Tetragonal Na4BaS2I2 from first principles

The formula and the starting structure were drawn at random, so another structure may well be more stable.

Method
PBEsol: plane-wave DFT (GPAW), gave the structure
PET-OMat-S: machine-learned potential, relaxed for itself

Computing times, on virtual CPUs of a shared server
Method | k-points | One run
PBEsol (GPAW) | 5×5×2 | 55 s on 2 CPUs
SCAN (GPAW) | 5×5×2 | 2.2 min on 2 CPUs
PET-OMat-S | n/a | under 1 s on 1 CPU
One run is the wall time to compute the 9-atom cell from scratch, at fixed geometry with those k-points, plus any analysis of its bands, orbitals and charges, which differs between methods.

The formation energy's elemental references include the I2 molecule and the S8 molecule.

Properties
Method | Formation energy (eV/atom) | Bulk modulus (GPa) | Shear modulus (GPa)
PBEsol | −1.341 | 20 | 7
PET-OMat-S | −1.333 | 18 | 8

Stability
At 0 K, PBEsol finds no imaginary vibration at the zone centre, though PBEsol in the program VASP finds a vibration that is very soft or unstable.

Structure
The crystal is tetragonal (P4/mmm). Its primitive cell in extended XYZ format, in Å:
9
Lattice="5.0945 0 0 0 5.0945 0 0 0 11.6652" pbc="T T T"
Na 0 2.547 2.071
Na 2.547 0 2.071
Na 0 2.547 9.595
Na 2.547 0 9.595
S 2.547 2.547 2.855
S 2.547 2.547 8.81
I 0 0 0
I 0 0 5.833
Ba 2.547 2.547 5.833

Ba has 4 I at 3.60 and 2 S at 2.98 Å; Na has 2 I at 3.28 and 2 S at 2.67 Å.